Relaxed structures: Fm-3m ScSe(100) on I4/mmm Sr2TiO4(001)

5 cells of ScSe(100) on 5 of Sr2TiO4(001), with [03-1] along [2-10]; the film is strained by +0.7% and +0.7% in the plane and +0.0% along its normal. The learned potential PET-MAD placed the film on the substrate, for up to three pairs of terminations. DFT then relaxed up to 6 Å on each side of the interface, with the rest of the substrate held and the rest of the film rigid, and the same atoms of each slab alone.

The interface (60 O, 25 Sc, 25 Se, 30 Sr and 15 Ti atoms), relaxed in r2SCAN+rVV10:
155
Lattice="3.8813 7.7626 0 -7.7626 3.8813 0 0 0 44.8" pbc="T T F"
O -3.888 3.88 7.057
O -0.007 3.88 7.057
O -3.888 7.762 7.057
O -0.007 7.762 7.057
O 3.874 7.762 7.057
Sr -1.936 1.946 7.224
Sr -5.817 5.828 7.224
Sr -1.936 5.828 7.224
Sr 1.946 5.828 7.224
Sr -1.936 9.709 7.224
Ti 0.002 0.004 8.997
O -3.884 1.941 9.009
O -0.003 1.942 9.009
O -5.825 3.882 9.011
Ti -3.879 3.885 8.997
O -1.944 3.882 9.011
Ti 0.002 3.885 8.997
O 1.937 3.883 9.011
O -3.884 5.823 9.009
O -0.003 5.823 9.009
Ti -3.879 7.767 8.997
O -1.944 7.764 9.011
Ti 0.002 7.767 8.997
O 1.937 7.764 9.011
O -3.884 9.704 9.009
Sr -1.939 1.944 10.856
Sr -5.82 5.825 10.856
Sr -1.939 5.825 10.856
Sr 1.942 5.825 10.856
Sr -1.939 9.706 10.856
O -3.886 3.882 11.01
O -0.005 3.882 11.01
O -3.886 7.764 11.01
O -0.005 7.763 11.01
O 3.876 7.763 11.01
O -1.941 1.941 13.323
O -5.822 5.822 13.323
O -1.941 5.822 13.323
O 1.941 5.822 13.323
O -1.941 9.703 13.323
Sr 0 0 13.482
Sr -3.881 3.881 13.482
Sr 0 3.881 13.482
Sr -3.881 7.763 13.482
Sr 0 7.763 13.482
O -3.881 1.941 15.313
Ti -1.941 1.941 15.313
O 0 1.941 15.313
O -5.822 3.881 15.313
O -1.941 3.881 15.313
O 1.941 3.881 15.313
Ti -5.822 5.822 15.313
O -3.881 5.822 15.313
Ti -1.941 5.822 15.313
O 0 5.822 15.313
Ti 1.941 5.822 15.313
O -1.941 7.763 15.313
O 1.941 7.763 15.313
O -3.881 9.703 15.313
Ti -1.941 9.703 15.313
Sr 0 0 17.144
Sr -3.881 3.881 17.144
Sr 0 3.881 17.144
Sr -3.881 7.763 17.144
Sr 0 7.763 17.144
O -1.941 1.941 17.303
O -5.822 5.822 17.303
O -1.941 5.822 17.303
O 1.941 5.822 17.303
O -1.941 9.703 17.303
O -7.655 3.853 19.595
O 0 3.872 19.615
O -3.887 4.048 19.633
O -3.887 7.598 19.641
O -0.091 7.789 19.583
Sr -1.881 1.917 19.785
Sr -5.968 5.829 19.759
Sr -1.795 5.82 19.756
Sr 1.891 5.839 19.785
Sr -1.942 9.701 19.784
Ti -3.878 3.926 21.441
Ti -3.88 7.712 21.456
O 1.947 7.761 21.461
O -0.017 1.942 21.599
O -3.875 2.015 21.601
O 0.024 5.819 21.569
Ti 0.033 7.771 21.63
Ti 3.856 7.752 21.646
O -3.886 9.623 21.614
O -5.774 3.911 21.732
O -1.99 3.925 21.728
Ti -0.01 3.888 21.718
O -5.774 7.717 21.742
O -1.977 7.731 21.7
O -3.881 5.817 22.05
Sr -1.941 9.701 23.435
Sr -1.99 1.924 23.503
Sr -5.967 5.773 23.493
Sr 1.989 5.811 23.493
Sr -1.806 5.936 23.513
O 0.126 7.708 23.481
O 3.76 7.782 23.502
O -0.007 3.906 23.576
O -3.668 8.179 24.369
O -3.997 3.211 24.459
Sc -3.523 8.331 26.245
Sc -4.144 3.011 26.318
Se 1.561 4.901 26.643
Se -0.738 7.965 26.601
Se -3.032 11.111 26.603
Se -1.437 2.531 26.65
Se -3.816 5.676 26.676
Sc 2.005 7.598 27.024
Sc -1.12 5.249 27.065
Sc -6.514 6.06 27.081
Sc -1.475 2.55 29.425
Se -4.215 2.939 29.408
Sc 1.596 4.893 29.415
Sc -3.817 5.664 29.416
Sc -0.685 7.951 29.377
Se -3.429 8.382 29.405
Sc -3.083 11.121 29.384
Se -1.115 5.264 29.6
Se -6.524 6.054 29.605
Se 1.999 7.602 29.582
Se -1.493 2.558 32.215
Sc -4.21 2.946 32.215
Se 1.612 4.886 32.215
Sc -1.105 5.274 32.215
Se -3.822 5.663 32.215
Sc -6.539 6.051 32.215
Sc 2 7.603 32.215
Se -0.717 7.992 32.215
Sc -3.434 8.38 32.215
Se -3.046 11.097 32.215
Se -4.213 2.936 34.861
Se -1.108 5.265 34.861
Se -6.542 6.041 34.861
Se 1.997 7.594 34.861
Se -3.437 8.37 34.861
Sc -1.494 2.548 34.995
Sc 1.611 4.877 34.995
Sc -3.823 5.653 34.995
Sc -0.718 7.982 34.995
Sc -3.047 11.086 34.995
Sc -4.211 2.941 37.425
Sc -1.106 5.27 37.425
Sc -6.54 6.046 37.425
Sc 1.999 7.599 37.425
Sc -3.435 8.375 37.425
Se -1.495 2.551 37.772
Se 1.61 4.88 37.772
Se -3.824 5.657 37.772
Se -0.719 7.985 37.772
Se -3.048 11.09 37.772

The strained slab of Fm-3m ScSe(100) alone (25 Sc and 25 Se atoms), relaxed in r2SCAN+rVV10:
50
Lattice="3.8813 7.7626 0 -7.7626 3.8813 0 0 0 25.6" pbc="T T F"
Se -1.488 2.557 7.133
Se 1.617 4.886 7.133
Se -3.817 5.662 7.133
Se -0.712 7.991 7.133
Se -3.04 11.096 7.133
Sc -4.205 2.945 7.578
Sc -1.1 5.274 7.578
Sc -6.534 6.05 7.578
Sc 2.005 7.603 7.578
Sc -3.429 8.379 7.578
Sc -1.487 2.557 9.914
Sc 1.617 4.886 9.914
Sc -3.816 5.662 9.914
Sc -0.711 7.99 9.914
Sc -3.04 11.095 9.914
Se -4.204 2.945 10.152
Se -1.099 5.274 10.153
Se -6.533 6.05 10.152
Se 2.006 7.603 10.152
Se -3.428 8.379 10.152
Se -1.487 2.561 12.807
Sc -4.204 2.949 12.807
Se 1.618 4.89 12.807
Sc -1.098 5.278 12.807
Se -3.815 5.666 12.807
Sc -6.532 6.054 12.807
Sc 2.007 7.606 12.807
Se -0.71 7.995 12.807
Sc -3.427 8.383 12.807
Se -3.039 11.1 12.807
Se -4.207 2.939 15.453
Se -1.102 5.268 15.453
Se -6.535 6.044 15.453
Se 2.003 7.597 15.453
Se -3.43 8.373 15.453
Sc -1.488 2.551 15.588
Sc 1.617 4.88 15.588
Sc -3.817 5.656 15.588
Sc -0.712 7.985 15.588
Sc -3.04 11.09 15.588
Sc -4.205 2.945 18.017
Sc -1.099 5.273 18.017
Sc -6.533 6.05 18.017
Sc 2.005 7.602 18.017
Sc -3.428 8.378 18.017
Se -1.489 2.555 18.364
Se 1.616 4.883 18.364
Se -3.817 5.66 18.364
Se -0.712 7.988 18.364
Se -3.041 11.094 18.364
